Relaxed structures: Immm V3B4(112) on P-62m CaAgAs(0001)

3 cells of V3B4(112) on 2 of CaAgAs(0001), with [11-1] along [2-1-10]; the film is strained by +4.0% and −2.1% in the plane and −0.2% along its normal. The learned potential PET-MAD placed the film on the substrate, for up to three pairs of terminations. DFT then relaxed up to 6 Å on each side of the interface, with the rest of the substrate held and the rest of the film rigid, and the same atoms of each slab alone.

The interface (36 Ag, 36 As, 72 B, 36 Ca and 54 V atoms), relaxed in r2SCAN+rVV10:
234
Lattice="-3.5902 6.2184 0 -10.7706 -6.2184 0 0 0 51.84" pbc="T T F"
As -14.301 -0.1 6.793
Ca -11.475 0.135 7.204
Ca -1.375 2.375 7.213
Ca -5.15 3.79 7.203
As -10.74 -2.059 8.996
As -3.619 2.053 8.997
Ag -9.848 -4.669 9.115
As -7.163 -4.124 9.078
As -3.618 -2.079 9.08
Ag -13.475 -1.53 9.069
Ag -1.806 -0.023 9.123
Ag -6.241 -1.631 9.178
Ag -9.01 0.036 9.27
Ag -6.297 1.601 9.269
As -7.157 -0.042 11.141
Ca -8.676 -2.614 11.178
Ca -11.415 0.011 11.222
Ca -4.171 -0.016 11.18
As -0.014 0.021 11.22
Ca -8.669 2.573 11.219
Ca -1.507 2.605 11.191
Ca -5.076 3.668 11.221
Ag -9.875 -4.667 13.321
As -7.18 -4.146 13.321
As -10.771 -2.073 13.321
As -3.59 -2.073 13.321
Ag -6.284 -1.552 13.321
Ag -8.972 0 13.321
Ag -1.792 0 13.321
Ag -6.284 1.552 13.321
As -3.59 2.073 13.321
Ag -2.694 4.667 13.321
Ca -8.666 -2.573 15.453
Ca -11.389 0 15.453
As -7.18 0 15.453
Ca -4.209 0 15.453
As 0 0 15.453
Ca -8.666 2.573 15.453
Ca -1.486 2.573 15.453
Ca -5.076 3.645 15.453
Ag -9.875 -4.667 17.585
As -7.18 -4.146 17.585
As -10.771 -2.073 17.585
As -3.59 -2.073 17.585
Ag -6.284 -1.552 17.585
Ag -8.972 0 17.585
Ag -1.792 0 17.585
Ag -6.284 1.552 17.585
As -3.59 2.073 17.585
Ag -2.694 4.667 17.585
Ca -8.666 -2.573 19.717
Ca -11.389 0 19.717
As -7.18 0 19.717
Ca -4.209 0 19.717
As 0 0 19.717
Ca -8.666 2.573 19.717
Ca -1.486 2.573 19.717
Ca -5.076 3.645 19.717
Ag -9.875 -4.667 21.849
As -7.18 -4.146 21.849
As -10.771 -2.073 21.849
As -3.59 -2.073 21.849
Ag -6.284 -1.552 21.849
Ag -8.972 0 21.849
Ag -1.792 0 21.849
Ag -6.284 1.552 21.849
As -3.59 2.073 21.849
Ag -2.694 4.667 21.849
Ca -8.666 -2.573 23.981
Ca -11.389 0 23.981
As -7.18 0 23.981
Ca -4.209 0 23.981
As 0 0 23.981
Ca -8.666 2.573 23.981
Ca -1.486 2.573 23.981
Ca -5.076 3.645 23.981
Ag -9.875 -4.667 26.113
As -7.18 -4.146 26.113
As -10.771 -2.073 26.113
As -3.59 -2.073 26.113
Ag -6.284 -1.552 26.113
Ag -8.972 0 26.113
Ag -1.792 0 26.113
Ag -6.284 1.552 26.113
As -3.59 2.073 26.113
Ag -2.694 4.667 26.113
Ca -8.692 -2.552 28.223
Ca -4.231 0.024 28.217
Ca -8.665 2.569 28.221
Ca -1.49 2.58 28.24
As -14.33 -0.039 28.275
Ca -11.397 -0.025 28.263
As -7.207 0.051 28.256
Ca -5.062 3.614 28.273
Ag -6.283 -1.562 30.138
Ag -1.816 0.024 30.127
Ag -9.916 -4.615 30.199
As -7.242 -4.139 30.332
As -3.603 -2.067 30.331
Ag -9.075 -0.037 30.293
As -3.555 2.079 30.325
As -10.811 -2.084 30.372
Ag -6.196 1.621 30.428
Ag -2.653 4.578 30.357
Ca -8.755 2.539 32.186
Ca -8.71 -2.499 32.316
Ca -4.017 0.033 32.294
As -7.027 0.27 32.704
B -11 -0.658 34.286
B -7.486 1.516 34.314
B -3.846 3.467 34.292
B -9.816 -4.785 34.443
B -6.259 -2.742 34.464
V -12.539 -2.27 34.524
B -2.626 -0.66 34.486
V -5.379 1.891 34.534
V -8.943 -0.177 34.555
B -12.595 -0.069 34.703
B -5.414 4.069 34.73
V -11.216 1.669 34.809
B -9.034 2.02 34.846
V -4.032 5.826 34.796
V -7.616 3.774 34.854
B -11.373 -4.284 34.955
V -9.968 -2.597 35.025
B -7.808 -2.211 34.994
V -6.327 -0.584 34.958
B -4.178 -0.132 35.007
V -2.768 1.552 34.974
B -13.174 -1.035 36.224
B -5.984 3.102 36.246
B -9.591 1.023 36.261
B -8.376 -3.17 36.418
B -4.772 -1.09 36.429
B -1.184 0.98 36.399
V -11.048 -0.618 36.497
V -7.453 1.461 36.496
V -3.855 3.532 36.488
V -9.75 -4.94 36.729
V -6.162 -2.871 36.716
V -2.562 -0.786 36.725
V -12.033 -3.042 36.925
V -8.435 -0.975 36.933
V -4.851 1.1 36.926
B -11.117 1.58 36.967
B -7.509 3.66 36.979
B -3.924 5.732 36.956
B -9.882 -2.608 37.171
B -6.291 -0.537 37.15
B -2.699 1.538 37.152
B -11.705 0.582 38.272
B -8.112 2.655 38.272
B -4.52 4.731 38.267
B -3.303 0.54 38.447
B -10.487 -3.608 38.452
B -6.892 -1.531 38.451
V -13.159 -1.04 38.477
V -9.565 1.029 38.481
V -5.974 3.101 38.479
V -8.261 -3.305 38.711
V -4.673 -1.233 38.712
V -1.085 0.84 38.705
V -10.552 -1.406 38.949
V -6.961 0.667 38.949
V -3.371 2.74 38.949
B -9.636 -5.069 38.969
B -6.045 -2.996 38.969
B -2.455 -0.924 38.969
B -12.001 -3.031 39.162
B -8.411 -0.958 39.162
B -4.821 1.115 39.162
B -13.82 0.141 40.263
B -10.23 2.214 40.263
B -6.64 4.287 40.263
B -9.005 -1.965 40.456
B -5.415 0.108 40.456
V -11.68 0.59 40.476
B -1.825 2.181 40.456
V -8.09 2.663 40.476
V -4.5 4.736 40.476
V -10.373 -3.736 40.702
V -6.782 -1.663 40.702
V -3.192 0.41 40.702
V -12.656 -1.838 40.94
V -9.066 0.235 40.94
V -5.476 2.307 40.94
B -8.149 -3.428 40.972
B -4.559 -1.355 40.972
B -0.969 0.718 40.972
B -10.516 -1.395 41.151
B -6.925 0.678 41.151
B -3.335 2.751 41.151
B -8.746 -4.424 42.273
B -5.156 -2.351 42.273
B -1.566 -0.278 42.273
B -11.106 -2.395 42.447
B -7.516 -0.322 42.447
B -3.926 1.751 42.447
V -13.779 0.157 42.495
V -10.189 2.23 42.495
V -6.598 4.302 42.495
V -8.884 -2.089 42.68
V -5.294 -0.016 42.68
V -1.704 2.057 42.68
V -11.171 -0.195 42.925
V -7.581 1.878 42.925
V -3.991 3.951 42.925
B -10.256 -3.861 42.994
B -6.665 -1.788 42.994
B -3.075 0.285 42.994
B -12.62 -1.85 43.167
B -9.03 0.222 43.167
B -5.44 2.295 43.167
B -10.855 -4.803 44.423
V -8.678 -4.408 44.445
B -7.265 -2.73 44.423
V -5.088 -2.335 44.445
B -3.675 -0.657 44.423
V -1.497 -0.263 44.445
V -10.974 -2.49 44.595
V -7.384 -0.417 44.595
V -3.794 1.655 44.595
B -9.607 -0.734 44.656
B -6.016 1.339 44.656
B -2.426 3.412 44.656
B -8.81 -2.225 44.945
V -13.243 -0.623 44.85
B -5.22 -0.152 44.945
V -9.653 1.45 44.85
B -1.63 1.921 44.945
V -6.063 3.523 44.85
B -11.176 -0.142 45.113
B -7.586 1.931 45.113
B -3.996 4.003 45.113

The strained slab of Immm V3B4(112) alone (72 B and 54 V atoms), relaxed in r2SCAN+rVV10:
126
Lattice="-3.5902 6.2184 0 -10.7706 -6.2184 0 0 0 24" pbc="T T F"
B -11.033 -0.661 6.597
B -7.443 1.412 6.597
B -3.853 3.485 6.597
B -9.824 -4.793 6.767
B -6.234 -2.72 6.767
B -2.644 -0.647 6.767
V -12.552 -2.259 6.854
V -8.962 -0.186 6.854
V -5.372 1.886 6.854
B -12.611 -0.065 7.007
B -9.021 2.008 7.007
B -5.431 4.081 7.007
V -11.222 1.682 7.091
V -7.632 3.755 7.091
V -4.042 5.828 7.091
B -11.383 -4.277 7.225
B -7.793 -2.204 7.224
B -4.203 -0.131 7.224
V -9.958 -2.599 7.26
V -6.368 -0.526 7.26
V -2.778 1.546 7.26
B -13.188 -1.024 8.531
B -9.597 1.049 8.531
B -6.007 3.121 8.531
B -8.378 -3.159 8.682
B -4.788 -1.086 8.682
B -1.198 0.986 8.682
V -11.05 -0.605 8.782
V -7.46 1.468 8.782
V -3.869 3.541 8.782
V -9.751 -4.935 9.024
V -6.161 -2.862 9.024
V -2.571 -0.789 9.024
V -12.039 -3.038 9.217
V -8.449 -0.965 9.217
V -4.859 1.108 9.217
B -11.117 1.595 9.254
B -7.527 3.668 9.254
B -3.936 5.74 9.254
B -9.888 -2.603 9.438
B -6.298 -0.53 9.438
B -2.708 1.542 9.438
B -11.71 0.594 10.561
B -8.12 2.667 10.561
B -4.53 4.74 10.561
B -10.49 -3.597 10.737
B -6.9 -1.525 10.737
B -3.309 0.548 10.737
V -13.163 -1.036 10.769
V -9.573 1.036 10.769
V -5.983 3.109 10.769
V -8.272 -3.296 10.997
V -4.682 -1.223 10.997
V -1.092 0.849 10.997
V -10.557 -1.398 11.238
V -6.967 0.675 11.238
V -3.377 2.747 11.238
B -9.641 -5.062 11.258
B -6.051 -2.989 11.258
B -2.461 -0.916 11.258
B -12.007 -3.023 11.451
B -8.416 -0.95 11.451
B -4.826 1.122 11.451
B -13.825 0.149 12.552
B -10.235 2.222 12.552
B -6.645 4.295 12.552
B -9.011 -1.957 12.745
B -5.42 0.115 12.745
B -1.83 2.188 12.745
V -11.686 0.598 12.766
V -8.095 2.671 12.766
V -4.505 4.743 12.766
V -10.378 -3.728 12.991
V -6.788 -1.655 12.991
V -3.198 0.418 12.991
V -12.662 -1.831 13.229
V -9.072 0.242 13.229
V -5.481 2.315 13.229
B -8.155 -3.42 13.262
B -4.564 -1.347 13.262
B -0.974 0.725 13.262
B -10.521 -1.387 13.44
B -6.931 0.686 13.44
B -3.341 2.758 13.44
B -8.752 -4.416 14.562
B -5.162 -2.343 14.562
B -1.572 -0.271 14.562
B -11.112 -2.387 14.736
B -7.522 -0.315 14.736
B -3.931 1.758 14.736
V -13.784 0.164 14.784
V -10.194 2.237 14.784
V -6.604 4.31 14.784
V -8.889 -2.081 14.969
V -5.299 -0.008 14.969
V -1.709 2.064 14.969
V -11.177 -0.187 15.214
V -7.587 1.886 15.214
V -3.997 3.958 15.214
B -10.261 -3.853 15.283
B -6.671 -1.781 15.283
B -3.081 0.292 15.283
B -12.626 -1.843 15.456
B -9.035 0.23 15.456
B -5.445 2.303 15.456
B -10.861 -4.795 16.712
V -8.683 -4.401 16.735
B -7.27 -2.722 16.712
V -5.093 -2.328 16.735
B -3.68 -0.65 16.712
V -1.503 -0.255 16.735
V -10.979 -2.483 16.884
B -9.612 -0.726 16.945
V -7.389 -0.41 16.884
B -6.022 1.346 16.945
V -3.799 1.663 16.884
B -2.432 3.419 16.945
V -13.249 -0.615 17.14
V -9.659 1.458 17.14
V -6.068 3.53 17.14
B -8.816 -2.217 17.235
B -5.225 -0.144 17.235
B -1.635 1.928 17.235
B -11.181 -0.135 17.402
B -7.591 1.938 17.402
B -4.001 4.011 17.402
